Relaxed point defects in CuGa3As2Te2 (P-4m2)

Each is one defect in a periodic cell, named by the atoms that it adds and removes. Nearby atoms may have rearranged, and its site needn't be the most stable one. Unless it was free, the lattice is the bulk crystal's, which may come from another functional.

One interstitial Ag atom (AgAs32Cu16Ga48Te32, charge +1), relaxed in r2SCAN+rVV10:
129
Lattice="-16.3918 0 0 0 -16.3918 0 -8.1959 -8.1959 11.7329" pbc="T T T"
Cu -16.398 -8.184 0.015
Cu -12.296 -8.195 -0.001
Cu -4.108 -8.195 -0.001
Cu -16.399 -4.107 0.016
Cu -12.298 -4.103 0.001
Cu -4.109 -4.102 0
Te -14.283 -16.422 1.485
Te -10.252 -16.384 1.472
Te -6.171 -16.384 1.472
Te -2.14 -16.416 1.482
Ag -16.394 -14.334 1.492
Te -10.248 -12.284 1.473
Te -6.167 -12.284 1.472
Te -2.132 -12.252 1.473
Te -14.284 -12.248 1.475
Te -14.352 -8.178 1.472
Te -10.256 -8.186 1.472
Te -6.162 -8.186 1.472
Te -2.067 -8.179 1.472
Te -14.354 -4.099 1.474
Te -10.257 -4.09 1.472
Te -6.164 -4.091 1.472
Te -2.068 -4.098 1.474
Ga -18.446 -18.472 3.132
Ga -14.354 -18.478 3.136
Ga -10.25 -18.437 3.108
Ga -6.157 -18.437 3.107
Ga -10.228 -14.334 3.103
Ga -6.178 -14.333 3.102
Ga -18.446 -10.197 3.13
Ga -14.351 -10.193 3.131
Ga -10.248 -10.23 3.107
Ga -6.156 -10.231 3.108
Ga -18.452 -6.138 3.118
Ga -14.346 -6.139 3.118
Ga -10.251 -6.137 3.109
Ga -6.155 -6.138 3.11
Ga -18.562 -14.331 3.173
Ga -14.231 -14.333 3.169
As -16.4 -18.45 4.49
As -12.297 -18.447 4.484
As -8.203 -18.442 4.48
As -4.11 -18.447 4.484
As -16.396 -14.346 4.484
As -12.233 -14.343 4.54
As -8.202 -14.342 4.494
As -4.172 -14.343 4.539
As -16.398 -10.241 4.485
As -12.297 -10.242 4.482
As -8.202 -10.242 4.48
As -4.109 -10.241 4.483
As -16.399 -6.149 4.478
As -12.298 -6.148 4.483
As -8.204 -6.147 4.48
As -4.109 -6.147 4.484
Ga -20.499 -16.417 5.886
Ga -16.395 -16.404 5.867
Ga -12.293 -16.417 5.886
Ga -8.198 -16.4 5.866
Ga -20.502 -12.27 5.889
Ga -16.395 -12.287 5.864
Ga -12.292 -12.271 5.889
Ga -8.199 -12.286 5.867
Ga -16.397 -8.191 5.865
Ga -12.3 -8.196 5.86
Ga -8.199 -8.194 5.859
Ga -4.097 -8.195 5.863
Ga -16.397 -4.111 5.867
Ga -12.3 -4.103 5.862
Ga -8.2 -4.101 5.858
Ga -4.098 -4.103 5.864
As -18.443 -20.496 7.243
As -14.347 -20.496 7.24
As -10.25 -20.488 7.235
As -6.15 -20.485 7.235
As -18.44 -16.395 7.247
As -14.349 -16.398 7.249
As -18.44 -12.298 7.245
As -14.35 -12.295 7.249
As -18.443 -8.198 7.242
As -14.348 -8.199 7.239
As -10.251 -8.204 7.234
As -6.148 -8.206 7.235
As -10.241 -16.398 7.256
As -6.156 -16.399 7.257
As -10.241 -12.291 7.26
As -6.159 -12.29 7.261
Ga -14.342 -18.45 8.612
Ga -10.244 -18.451 8.616
Ga -18.424 -18.448 8.611
Ga -6.128 -18.45 8.618
Ga -18.43 -14.346 8.619
Ga -14.336 -14.346 8.619
Ga -10.237 -14.346 8.627
Ga -6.135 -14.345 8.627
Ga -18.426 -10.247 8.61
Ga -14.345 -10.244 8.612
Ga -10.244 -10.239 8.621
Ga -6.132 -10.239 8.623
Ga -18.428 -6.152 8.609
Ga -14.348 -6.152 8.606
Ga -10.281 -6.151 8.573
Ga -6.096 -6.151 8.572
Te -20.481 -22.547 10.244
Te -16.387 -22.547 10.248
Te -12.295 -22.547 10.236
Te -8.189 -22.542 10.159
Te -20.472 -18.436 10.246
Te -12.291 -18.438 10.246
Te -8.187 -18.415 10.249
Te -20.473 -10.266 10.248
Te -12.295 -10.264 10.246
Te -16.383 -18.447 10.253
Te -16.383 -14.351 10.255
Te -20.477 -14.35 10.259
Te -12.289 -14.35 10.258
Te -8.186 -14.347 10.262
Te -16.387 -10.254 10.252
Te -8.189 -10.272 10.259
Cu -20.45 -20.488 11.691
Cu -16.397 -20.493 11.717
Cu -12.343 -20.49 11.688
Cu -8.199 -20.447 11.685
Cu -16.398 -16.393 11.728
Cu -16.399 -12.296 11.728
Cu -20.456 -8.203 11.692
Cu -16.401 -8.198 11.717
Cu -12.346 -8.201 11.689
Cu -8.206 -8.229 11.696

One interstitial Al atom (AlAs16Cu8Ga24Te16, charge +3), relaxed in r2SCAN+rVV10:
65
Lattice="8.1959 8.1959 0 -8.1959 8.1959 0 0 0 11.7329" pbc="T T T"
Cu 0.003 0.055 0.04
Cu 0.008 8.165 0.02
Cu 0.009 12.262 0.019
Cu 0.004 3.967 0.058
Al 0.03 2.012 1.505
Te -2.135 4.076 1.485
Te 2.175 4.051 1.495
Te -6.023 8.223 1.496
Te -2.043 8.187 1.469
Te 2.078 8.189 1.476
Te 6.063 8.197 1.483
Te -2.042 12.282 1.469
Te 2.076 12.274 1.478
Ga -2.043 6.183 3.142
Ga 2.031 6.177 3.136
Ga -2.01 10.235 3.109
Ga 2.02 10.231 3.126
Ga -2.041 14.285 3.144
Ga 2.028 14.288 3.136
Ga 5.912 10.239 3.198
Ga -5.916 10.24 3.253
As 0.008 2.039 4.366
As -4.104 6.134 4.48
As -0.003 6.147 4.48
As 4.094 6.13 4.48
As -0.001 10.233 4.5
As -0.003 14.321 4.483
As -3.954 10.231 4.617
As 3.978 10.23 4.619
Ga -0.011 4.098 5.823
Ga -0.01 16.373 5.821
Ga -4.135 4.134 5.927
Ga -4.062 8.133 5.928
Ga 4.062 8.128 5.927
Ga -0.008 8.187 5.877
Ga -4.062 12.327 5.928
Ga -0.008 12.278 5.878
As -2.042 4.091 7.23
As 2.03 4.087 7.218
As -6.166 8.186 7.217
As 6.155 8.176 7.229
As -2.017 8.148 7.294
As 2.008 8.162 7.282
As -2.017 12.313 7.294
As 2.008 12.301 7.282
Ga 1.994 6.106 8.636
Ga -6.085 10.234 8.555
Ga -2.023 10.23 8.612
Ga 1.997 10.232 8.621
Ga 6.055 10.231 8.557
Ga 1.997 14.359 8.63
Ga -2.029 6.102 8.662
Ga -2.03 14.359 8.658
Te -0.004 2.021 10.146
Te -4.12 6.143 10.227
Te 4.077 6.141 10.227
Te -4.087 10.241 10.215
Te 4.066 10.24 10.224
Te -0.015 10.216 10.282
Te -0.002 14.35 10.337
Te -0.003 6.076 10.352
Cu -4.048 8.197 11.663
Cu 4.049 8.194 11.661
Cu -4.047 12.287 11.662
Cu 4.046 12.288 11.66

One interstitial Al atom (AlAs16Cu8Ga24Te16, charge +1), relaxed in r2SCAN+rVV10:
65
Lattice="8.1959 8.1959 0 -8.1959 8.1959 0 0 0 11.7329" pbc="T T T"
Al 0.003 2.054 1.316
Te -2.102 4.229 1.446
Te 6.084 8.063 1.444
Te 2.133 4.131 1.494
Te -6.07 8.164 1.493
Te -2.033 8.232 1.478
Te 2.051 8.21 1.479
Te -2.023 12.264 1.473
Te 2.059 12.279 1.481
Ga -1.999 2.047 3.052
Ga -2.053 6.227 3.131
Ga 2.055 6.199 3.138
Ga -1.991 10.249 3.116
Ga 2.078 10.244 3.121
Ga -2.054 14.264 3.132
Ga 2.056 14.293 3.139
Ga -6.053 10.244 3.191
As 0.03 2.051 4.514
As -4.095 6.147 4.498
As 0.003 6.149 4.487
As 4.1 6.148 4.498
As -4.013 10.246 4.531
As 0.039 10.247 4.493
As 4.151 10.247 4.452
As 0.004 14.344 4.487
Ga -4.088 4.094 5.857
Ga 0.013 4.101 5.881
Ga -8.183 8.197 5.88
Ga -4.067 8.186 5.888
Ga 0.019 8.198 5.869
Ga 4.11 8.203 5.855
Ga -4.07 12.306 5.888
Ga 0.018 12.295 5.869
As -2.049 4.107 7.237
As 2.064 4.112 7.24
As -6.13 8.187 7.24
As 2.065 8.202 7.243
As 6.147 8.19 7.236
As 2.063 12.292 7.244
As -2.023 8.192 7.254
As -2.025 12.298 7.254
Ga -6.123 6.147 8.606
Ga -2.05 6.148 8.62
Ga 6.144 6.147 8.617
Ga 2.074 6.152 8.605
Ga -6.092 10.247 8.569
Ga -2.036 10.245 8.611
Ga 2.029 10.246 8.614
Ga 6.051 10.247 8.56
Te -0.021 2.05 10.145
Te 4.099 6.144 10.249
Te -4.097 6.153 10.25
Te 0.013 6.166 10.238
Te -4.091 10.248 10.239
Te 0.009 14.322 10.237
Te -0.003 10.243 10.255
Te 4.074 10.248 10.259
Cu 0.014 4.121 11.71
Cu -4.067 8.208 11.704
Cu -0.005 8.2 11.731
Cu 4.044 8.186 11.695
Cu -4.059 12.288 11.703
Cu 0.009 12.286 11.729
Cu 4.052 12.308 11.697
Cu -0.002 16.369 11.711

One interstitial Al atom (AlAs32Cu16Ga48Te32, charge +2, atomic moments summing to 0.6 μB), relaxed in r2SCAN+rVV10:
129
Lattice="-16.3918 0 0 0 -16.3918 0 -8.1959 -8.1959 11.7329" pbc="T T T"
Cu -16.392 -8.194 0.007
Cu -16.393 -4.102 0.009
Al -16.389 -14.347 1.355
Te -14.268 -16.413 1.487
Te -10.242 -16.388 1.475
Te -6.156 -16.388 1.474
Te -2.134 -16.408 1.489
Te -14.275 -12.264 1.481
Te -10.243 -12.283 1.475
Te -6.157 -12.283 1.474
Te -2.128 -12.272 1.484
Te -14.343 -8.179 1.464
Te -10.247 -8.185 1.468
Te -6.157 -8.187 1.467
Te -2.061 -8.179 1.463
Te -14.344 -4.103 1.466
Te -10.247 -4.094 1.468
Te -6.157 -4.095 1.467
Te -2.061 -4.105 1.464
Ga -18.441 -18.498 3.141
Ga -14.346 -18.498 3.146
Ga -10.239 -18.444 3.103
Ga -6.155 -18.445 3.102
Ga -10.209 -14.333 3.103
Ga -6.177 -14.334 3.102
Ga -18.442 -10.179 3.138
Ga -14.344 -10.177 3.142
Ga -10.239 -10.225 3.105
Ga -6.154 -10.226 3.105
Ga -18.449 -6.142 3.118
Ga -14.342 -6.141 3.118
Ga -10.246 -6.139 3.104
Ga -6.15 -6.14 3.103
Ga -18.568 -14.335 3.194
Ga -14.21 -14.334 3.192
As -16.389 -14.346 4.436
As -16.394 -18.446 4.49
As -12.284 -18.439 4.484
As -8.197 -18.439 4.481
As -4.109 -18.44 4.481
As -8.193 -14.342 4.496
As -16.393 -10.246 4.485
As -12.286 -10.249 4.483
As -8.197 -10.245 4.482
As -4.106 -10.248 4.479
As -16.395 -6.15 4.475
As -12.291 -6.148 4.479
As -8.198 -6.147 4.473
As -4.106 -6.149 4.479
As -12.203 -14.341 4.55
As -4.186 -14.342 4.551
Ga -8.194 -4.104 5.848
Ga -20.5 -16.418 5.893
Ga -16.39 -16.397 5.862
Ga -12.278 -16.418 5.897
Ga -8.192 -16.399 5.867
Ga -20.503 -12.27 5.897
Ga -16.39 -12.294 5.861
Ga -12.275 -12.269 5.9
Ga -8.191 -12.287 5.868
Ga -16.393 -8.191 5.864
Ga -12.299 -8.197 5.856
Ga -8.195 -8.191 5.851
Ga -4.091 -8.198 5.855
Ga -16.393 -4.113 5.864
Ga -12.299 -4.104 5.857
Ga -4.091 -4.102 5.855
As -18.439 -20.492 7.238
As -14.343 -20.492 7.237
As -10.241 -20.481 7.232
As -6.146 -20.481 7.229
As -18.436 -16.391 7.24
As -14.341 -16.391 7.24
As -18.434 -12.302 7.239
As -14.342 -12.302 7.239
As -18.439 -8.205 7.237
As -14.343 -8.204 7.236
As -10.244 -8.21 7.232
As -6.143 -8.21 7.229
As -10.226 -16.4 7.264
As -6.155 -16.401 7.262
As -10.224 -12.29 7.267
As -6.157 -12.287 7.266
Ga -6.049 -6.151 8.547
Ga -10.243 -18.452 8.623
Ga -6.127 -18.451 8.623
Ga -18.419 -18.445 8.606
Ga -14.351 -18.446 8.606
Ga -18.426 -14.346 8.616
Ga -14.339 -14.346 8.616
Ga -10.234 -14.345 8.632
Ga -6.134 -14.345 8.627
Ga -18.42 -10.252 8.607
Ga -14.35 -10.25 8.606
Ga -10.241 -10.239 8.627
Ga -6.128 -10.238 8.628
Ga -18.408 -6.153 8.594
Ga -14.363 -6.153 8.593
Ga -10.323 -6.151 8.554
Te -8.186 -22.554 10.137
Te -20.457 -22.546 10.236
Te -12.315 -22.546 10.233
Te -20.47 -18.433 10.245
Te -12.298 -18.433 10.241
Te -20.467 -10.269 10.247
Te -12.299 -10.269 10.242
Te -16.385 -22.547 10.252
Te -16.385 -18.447 10.253
Te -8.186 -18.445 10.264
Te -16.383 -14.351 10.25
Te -12.292 -14.35 10.252
Te -20.476 -14.35 10.251
Te -8.185 -14.348 10.262
Te -16.385 -10.255 10.252
Te -8.186 -10.252 10.269
Cu -8.197 -24.574 11.728
Cu -20.443 -20.489 11.682
Cu -16.391 -20.492 11.718
Cu -12.338 -20.489 11.683
Cu -8.197 -20.516 11.713
Cu -20.483 -16.388 11.728
Cu -16.393 -16.392 11.723
Cu -12.303 -16.389 11.729
Cu -20.484 -12.303 11.73
Cu -16.393 -12.299 11.722
Cu -12.303 -12.302 11.73
Cu -20.439 -8.203 11.681
Cu -16.391 -8.201 11.718
Cu -12.34 -8.204 11.68

One interstitial Zn atom (As16Cu8Ga24Te16Zn), loosely relaxed in r2SCAN+rVV10:
65
Lattice="8.1959 8.1959 0 -8.1959 8.1959 0 0 0 11.7329" pbc="T T T"
Zn -0.025 2.06 1.338
Te -2.113 4.26 1.43
Te 6.073 8.038 1.432
Te 2.114 4.112 1.494
Te -6.094 8.18 1.495
Te -2.046 8.234 1.48
Te 2.033 8.206 1.486
Te -2.032 12.26 1.477
Te 2.042 12.283 1.487
Ga -1.931 2.049 2.986
Ga -2.072 6.224 3.124
Ga 2.042 6.177 3.134
Ga -1.981 10.248 3.115
Ga 2.1 10.244 3.129
Ga -2.072 14.268 3.124
Ga 2.043 14.312 3.135
Ga -6.063 10.242 3.195
As 4.204 10.246 4.416
As 0.035 2.05 4.53
As -4.107 6.148 4.502
As -0.012 6.143 4.488
As 4.088 6.144 4.501
As -4.012 10.246 4.528
As 0.048 10.246 4.497
As -0.011 14.346 4.487
Ga -4.077 4.081 5.84
Ga 4.122 8.213 5.837
Ga 0.014 4.095 5.888
Ga -8.18 8.199 5.886
Ga -4.071 8.188 5.887
Ga 0.022 8.195 5.87
Ga -4.074 12.303 5.888
Ga 0.02 12.297 5.871
As -2.053 4.105 7.243
As 2.064 4.112 7.245
As -6.13 8.184 7.244
As 2.076 8.205 7.234
As 6.146 8.188 7.241
As 2.073 12.286 7.238
As -2.025 8.188 7.255
As -2.027 12.301 7.256
Ga -6.087 6.142 8.599
Ga -2.032 6.143 8.629
Ga 2.109 6.155 8.598
Ga -6.118 10.246 8.568
Ga -2.042 10.244 8.611
Ga 2.032 10.245 8.608
Ga 6.073 10.244 8.576
Ga -2.03 14.346 8.628
Te -0.02 2.051 10.16
Te 0.039 6.166 10.236
Te -4.102 10.248 10.233
Te 0.04 14.332 10.236
Te 4.117 6.141 10.262
Te -4.079 6.159 10.266
Te -0.005 10.246 10.253
Te 4.072 10.247 10.264
Cu 0.006 4.128 11.714
Cu -4.085 8.218 11.712
Cu -0.023 8.199 11.728
Cu 4.027 8.181 11.702
Cu -4.07 12.281 11.71
Cu -0.005 12.295 11.723
Cu 4.036 12.311 11.702
Cu -0.008 16.371 11.719

One interstitial Zn atom (As32Cu16Ga48Te32Zn, charge +2), relaxed in r2SCAN+rVV10:
129
Lattice="-16.3918 0 0 0 -16.3918 0 -8.1959 -8.1959 11.7329" pbc="T T T"
Cu -16.397 -8.194 0.01
Cu -16.397 -4.095 0.01
Zn -16.376 -14.333 1.316
Te -14.281 -16.376 1.484
Te -10.251 -16.38 1.47
Te -6.159 -16.382 1.469
Te -2.13 -16.365 1.483
Te -14.281 -12.296 1.471
Te -10.247 -12.288 1.471
Te -6.155 -12.287 1.469
Te -2.12 -12.307 1.471
Te -14.347 -8.189 1.463
Te -10.252 -8.189 1.467
Te -6.161 -8.189 1.467
Te -2.067 -8.188 1.462
Te -14.348 -4.088 1.466
Te -10.253 -4.087 1.467
Te -6.162 -4.089 1.467
Te -2.066 -4.091 1.464
Ga -18.432 -18.477 3.13
Ga -14.359 -18.479 3.137
Ga -10.241 -18.437 3.101
Ga -6.158 -18.439 3.101
Ga -10.219 -14.334 3.106
Ga -6.174 -14.334 3.103
Ga -18.431 -10.196 3.127
Ga -14.356 -10.195 3.131
Ga -10.239 -10.23 3.102
Ga -6.156 -10.23 3.102
Ga -18.45 -6.14 3.108
Ga -14.342 -6.139 3.107
Ga -10.246 -6.138 3.099
Ga -6.151 -6.139 3.1
Ga -18.568 -14.332 3.2
Ga -14.218 -14.332 3.201
As -16.395 -14.347 4.448
As -16.397 -18.445 4.489
As -12.293 -18.435 4.471
As -8.199 -18.437 4.477
As -4.105 -18.435 4.467
As -8.196 -14.341 4.497
As -12.293 -10.253 4.469
As -4.102 -10.255 4.466
As -16.394 -10.247 4.483
As -8.198 -10.246 4.479
As -16.396 -6.149 4.464
As -12.295 -6.148 4.472
As -8.2 -6.147 4.47
As -4.104 -6.148 4.473
As -12.217 -14.343 4.559
As -4.179 -14.342 4.557
Ga -12.308 -8.199 5.843
Ga -8.197 -8.192 5.847
Ga -4.087 -8.201 5.842
Ga -12.307 -4.1 5.845
Ga -8.197 -4.101 5.843
Ga -4.089 -4.097 5.845
Ga -20.501 -16.423 5.897
Ga -16.393 -16.402 5.864
Ga -12.285 -16.424 5.899
Ga -8.195 -16.399 5.868
Ga -20.505 -12.264 5.901
Ga -16.392 -12.29 5.86
Ga -12.283 -12.263 5.902
Ga -8.196 -12.285 5.871
Ga -16.396 -8.187 5.856
Ga -16.397 -4.114 5.858
As -18.441 -20.492 7.233
As -14.348 -20.491 7.23
As -10.25 -20.479 7.22
As -6.145 -20.476 7.219
As -18.437 -16.393 7.245
As -14.348 -16.395 7.249
As -18.435 -12.3 7.242
As -14.35 -12.297 7.247
As -18.44 -8.201 7.231
As -14.349 -8.202 7.228
As -10.253 -8.209 7.221
As -6.141 -8.212 7.219
As -10.232 -16.399 7.266
As -6.16 -16.403 7.266
As -10.23 -12.285 7.271
As -6.164 -12.281 7.273
Ga -10.33 -6.149 8.538
Ga -6.049 -6.149 8.533
Ga -14.35 -18.451 8.611
Ga -10.247 -18.456 8.622
Ga -6.128 -18.456 8.625
Ga -18.419 -18.449 8.609
Ga -18.428 -14.345 8.62
Ga -14.339 -14.345 8.623
Ga -10.236 -14.343 8.633
Ga -6.138 -14.343 8.629
Ga -18.421 -10.245 8.607
Ga -14.351 -10.242 8.611
Ga -10.245 -10.229 8.629
Ga -6.132 -10.227 8.633
Ga -18.412 -6.152 8.589
Ga -14.366 -6.152 8.586
Te -8.189 -22.542 10.103
Te -20.465 -22.546 10.225
Te -16.387 -22.547 10.243
Te -12.312 -22.546 10.219
Te -20.472 -18.436 10.247
Te -12.292 -18.438 10.245
Te -20.471 -10.262 10.249
Te -12.296 -10.262 10.247
Te -16.385 -18.45 10.255
Te -8.189 -18.444 10.273
Te -20.477 -14.348 10.257
Te -16.384 -14.35 10.256
Te -12.29 -14.349 10.258
Te -8.185 -14.345 10.269
Te -16.388 -10.251 10.252
Te -8.191 -10.237 10.287
Cu -8.205 -24.543 11.716
Cu -20.446 -20.497 11.682
Cu -16.393 -20.497 11.717
Cu -12.335 -20.497 11.682
Cu -8.196 -20.521 11.701
Cu -20.488 -16.39 11.728
Cu -16.397 -16.394 11.724
Cu -12.307 -16.392 11.728
Cu -20.489 -12.296 11.73
Cu -16.398 -12.294 11.725
Cu -12.306 -12.297 11.73
Cu -20.452 -8.192 11.684
Cu -16.397 -8.196 11.717
Cu -12.339 -8.193 11.682

One interstitial Zn atom (As32Cu16Ga48Te32Zn, charge +1, atomic moments summing to 0.6 μB), relaxed in r2SCAN+rVV10:
129
Lattice="-16.3918 0 0 0 -16.3918 0 -8.1959 -8.1959 11.7329" pbc="T T T"
Cu 0.001 -4.099 0
Zn -16.393 -14.343 1.35
Te -14.277 -16.419 1.481
Te -10.244 -16.382 1.468
Te -6.159 -16.383 1.468
Te -2.123 -16.414 1.478
Te -14.281 -12.257 1.482
Te -10.243 -12.286 1.469
Te -6.158 -12.286 1.469
Te -2.117 -12.26 1.48
Te -14.346 -8.181 1.464
Te -10.25 -8.187 1.466
Te -6.156 -8.187 1.466
Te -2.059 -8.181 1.461
Te -14.347 -4.099 1.467
Te -10.251 -4.09 1.467
Te -6.156 -4.091 1.467
Te -2.058 -4.098 1.463
Ga -18.444 -18.478 3.126
Ga -14.342 -18.483 3.132
Ga -10.241 -18.436 3.102
Ga -6.148 -18.437 3.102
Ga -10.209 -14.334 3.104
Ga -6.161 -14.334 3.104
Ga -18.447 -10.192 3.127
Ga -14.339 -10.188 3.131
Ga -10.241 -10.231 3.104
Ga -6.148 -10.231 3.104
Ga -18.441 -6.14 3.108
Ga -14.342 -6.14 3.109
Ga -10.244 -6.138 3.103
Ga -6.145 -6.139 3.104
Ga -18.518 -14.338 3.154
Ga -14.244 -14.337 3.161
As -16.383 -14.346 4.444
As -16.394 -18.447 4.481
As -12.286 -18.442 4.482
As -8.195 -18.437 4.475
As -4.103 -18.442 4.479
As -12.223 -14.34 4.522
As -8.187 -14.342 4.489
As -4.152 -14.34 4.52
As -16.393 -10.239 4.478
As -12.287 -10.241 4.482
As -8.196 -10.246 4.477
As -4.103 -10.241 4.48
As -16.392 -6.148 4.473
As -12.293 -6.147 4.476
As -8.196 -6.146 4.474
As -4.097 -6.147 4.476
Ga -8.192 -4.098 5.849
Ga -20.492 -16.405 5.874
Ga -16.387 -16.394 5.854
Ga -12.28 -16.408 5.879
Ga -8.187 -16.396 5.865
Ga -20.494 -12.279 5.876
Ga -16.386 -12.294 5.85
Ga -12.279 -12.275 5.882
Ga -8.188 -12.289 5.866
Ga -16.393 -8.19 5.861
Ga -12.295 -8.194 5.858
Ga -8.192 -8.194 5.851
Ga -4.091 -8.197 5.856
Ga -16.393 -4.107 5.861
Ga -12.295 -4.101 5.857
Ga -4.091 -4.1 5.855
As -18.439 -20.492 7.238
As -14.343 -20.492 7.234
As -10.241 -20.484 7.23
As -6.142 -20.482 7.227
As -18.434 -16.39 7.233
As -14.338 -16.394 7.236
As -18.431 -12.299 7.232
As -14.341 -12.295 7.236
As -18.439 -8.198 7.238
As -14.343 -8.199 7.233
As -10.243 -8.203 7.229
As -6.141 -8.205 7.227
As -10.23 -16.398 7.253
As -6.144 -16.401 7.252
As -10.23 -12.29 7.254
As -6.146 -12.287 7.253
Ga -18.421 -18.442 8.602
Ga -14.339 -18.446 8.606
Ga -10.235 -18.449 8.616
Ga -6.126 -18.448 8.617
Ga -18.423 -14.344 8.609
Ga -14.333 -14.344 8.608
Ga -10.227 -14.344 8.621
Ga -6.129 -14.343 8.613
Ga -18.421 -10.25 8.601
Ga -14.339 -10.245 8.605
Ga -10.234 -10.24 8.616
Ga -6.127 -10.24 8.618
Ga -14.352 -6.15 8.598
Ga -10.291 -6.15 8.562
Ga -6.079 -6.15 8.552
Ga -18.418 -6.15 8.601
Te -8.179 -22.55 10.145
Te -20.473 -22.545 10.233
Te -16.383 -22.546 10.247
Te -12.297 -22.546 10.23
Te -20.467 -18.437 10.242
Te -16.381 -18.446 10.245
Te -12.284 -18.438 10.242
Te -20.471 -14.349 10.248
Te -16.378 -14.349 10.248
Te -12.285 -14.349 10.246
Te -20.465 -10.265 10.242
Te -16.381 -10.255 10.245
Te -12.286 -10.265 10.241
Te -8.181 -18.443 10.258
Te -8.176 -14.346 10.255
Te -8.182 -10.251 10.26
Cu -8.195 -24.585 11.731
Cu -20.451 -20.489 11.691
Cu -16.391 -20.49 11.715
Cu -12.328 -20.492 11.691
Cu -8.194 -20.497 11.724
Cu -20.486 -16.389 11.725
Cu -16.393 -16.393 11.722
Cu -12.299 -16.389 11.725
Cu -8.195 -16.388 11.731
Cu -20.487 -12.299 11.726
Cu -16.393 -12.296 11.722
Cu -12.299 -12.3 11.726
Cu -20.449 -8.201 11.687
Cu -16.392 -8.2 11.714
Cu -12.334 -8.201 11.687

One interstitial Ni atom (As16Cu8Ga24NiTe16, charge +2, atomic moments summing to 1.7 μB), loosely relaxed in r2SCAN+rVV10:
65
Lattice="8.1959 8.1959 0 -8.1959 8.1959 0 0 0 11.7329" pbc="T T T"
Cu -4.085 4.09 0.032
Cu 0.019 8.199 0.003
Cu 4.099 8.196 0.032
Cu 0.028 12.3 0
Ni 0.843 2.056 1.101
Te 2.147 4.177 1.429
Te -6.057 8.124 1.433
Te -2.015 4.097 1.496
Te -2.011 8.188 1.482
Te 2.052 8.2 1.495
Te 6.172 8.191 1.497
Te -2.001 12.293 1.482
Te 2.061 12.292 1.494
Ga 6.113 6.134 3.133
Ga -2.082 6.154 3.133
Ga -2.072 10.242 3.115
Ga 2.025 10.247 3.135
Ga 6.127 10.243 3.147
Ga 1.994 2.051 3.182
Ga 1.985 6.177 3.171
Ga 1.984 14.314 3.17
As -0.044 2.048 4.547
As -4.13 6.144 4.488
As -0.05 6.138 4.521
As 4.067 6.151 4.489
As -4.124 10.247 4.475
As -0.026 10.244 4.49
As 4.072 10.246 4.497
As -0.051 14.349 4.52
Ga -0.03 4.098 5.911
Ga 4.078 4.103 5.86
Ga -4.119 8.193 5.859
Ga -0.022 8.203 5.875
Ga 4.066 8.199 5.872
Ga 8.166 8.194 5.911
Ga -0.023 12.285 5.876
Ga 4.065 12.293 5.872
As -2.071 8.199 7.245
As -2.072 12.29 7.247
As -2.085 4.098 7.265
As 2.043 4.104 7.251
As -6.153 8.19 7.252
As 2.026 8.196 7.256
As 6.112 8.196 7.265
As 2.025 12.295 7.257
Ga 2.004 6.148 8.62
Ga 6.117 6.145 8.606
Ga -2.08 6.15 8.606
Ga -6.13 10.245 8.59
Ga -2.05 10.245 8.607
Ga 1.993 10.246 8.616
Ga 6.073 10.245 8.623
Ga 2.004 14.344 8.622
Te 0.006 2.056 10.225
Te 4.078 6.17 10.247
Te -4.096 10.243 10.248
Te -4.118 6.119 10.25
Te -0.042 6.155 10.261
Te -0.024 10.248 10.274
Te 4.044 10.24 10.28
Te -0.043 14.346 10.264
Cu 0.004 0.009 11.718
Cu 0.015 4.105 11.715
Cu -4.025 8.181 11.689
Cu -4.013 12.308 11.687
